Relaxed point defects in Bi2Se3O10 (C2/c)

Each is one defect in a periodic cell, named by the atoms that it adds and removes. Nearby atoms may have rearranged, and its site needn't be the most stable one. Unless it was free, the lattice is the bulk crystal's, which may come from another functional.

Cr in place of one Bi atom (Bi11CrO60Se18, charge -3), loosely relaxed in HSE06:
90
Lattice="-4.8414 3.7838 -7.4423 3.1583 -7.5676 -7.4482 -7.9997 -11.3514 0.0059" pbc="T T T"
O -4.348 -8.707 -13.197
Se -2.311 -4.175 -13.208
O -7.742 -12.019 -12.804
Bi -5.771 -10.216 -12.439
O -6.107 -5.575 -11.927
O -2.209 -5.23 -11.89
O -5.851 -13.54 -11.74
Se -8.853 -11.849 -11.523
O -6.708 -7.998 -11.412
O -0.017 -6.905 -11.025
O -8.083 -10.451 -10.918
Se -5.312 -14.778 -10.782
Se -5.63 -6.822 -10.832
O -3.858 -9.7 -10.651
O -3.763 -2.099 -10.644
O -8.451 -13.043 -10.397
Bi -0.809 -5.055 -10.049
Bi -9.007 -8.631 -9.936
O -5.401 -3.854 -9.723
O -5.446 -11.431 -9.505
O -5.971 -14.304 -9.285
Se -4.092 -10.529 -9.262
O -6.31 -6.493 -9.324
Se -4.054 -3.024 -9.313
O -2.062 -6.661 -9.218
O -10.009 -10.423 -9.142
O -2.773 -3.985 -8.967
O -2.798 -11.456 -8.866
O -10.918 -7.792 -8.876
Bi -7.231 -12.677 -8.508
Bi 0.803 -8.76 -8.434
Bi -7.411 -4.685 -8.277
O -7.523 -1.763 -8.328
O -7.659 -9.051 -8.187
O 0.455 -5.716 -8.221
O -4.582 -17.156 -8.149
O -4.289 -9.548 -7.956
Se -2.833 -14.649 -7.873
O -4.279 -2.151 -7.936
O -9.878 -4.734 -7.777
Se -2.727 -7.007 -7.683
Se -2.708 0.431 -7.678
O -0.077 -3.233 -7.636
O -0.039 -10.63 -7.487
O -1.624 -0.886 -7.378
O -1.678 -8.318 -7.276
O -8.161 -6.615 -7.302
Se -6.939 -0.609 -7.255
Se 1.058 -4.494 -7.224
Se -7.06 -7.953 -7.058
O -5.339 2.352 -7.092
O -5.585 -5.003 -6.904
O -2.111 -13.522 -6.812
O -5.507 -13.288 -6.786
O -10.156 -9.801 -6.553
O -2.07 -5.852 -6.641
Bi -2.464 -2.771 -6.262
Bi -2.51 -10.127 -6.202
O -10.605 -6.97 -6.209
Cr -9.647 -5.767 -6.125
O -8.053 -4.248 -6.087
O -7.003 -11.336 -6.035
O 0.848 -7.732 -5.937
O 0.445 -4.868 -5.686
O -7.67 -8.531 -5.595
Se -5.728 -12.246 -5.535
O -3.812 -8.538 -5.52
Se -5.717 -4.084 -5.481
O -3.636 -1.069 -5.459
O -4.394 -11.355 -5.239
O -4.015 -3.93 -5.093
Bi -8.848 -10.267 -4.78
Bi -0.799 -6.517 -4.829
O -1.13 -2.13 -4.559
O -5.931 -5.202 -4.218
O -6.006 -13.032 -4.124
Se -4.425 -8.092 -3.975
Se -4.308 -0.617 -3.955
O -1.584 -4.582 -3.842
O -9.62 -8.488 -3.663
O -3.298 -6.78 -3.695
Se -0.545 -3.275 -3.444
O -6.946 -9.838 -3.296
O -3.845 -9.249 -2.946
O -3.784 -1.781 -2.881
Bi -4.139 -4.915 -2.802
O -0.622 -0.165 -2.362
O -1.262 -2.871 -1.965
Se -7.317 -10.608 -1.875
O -5.369 -6.599 -1.92
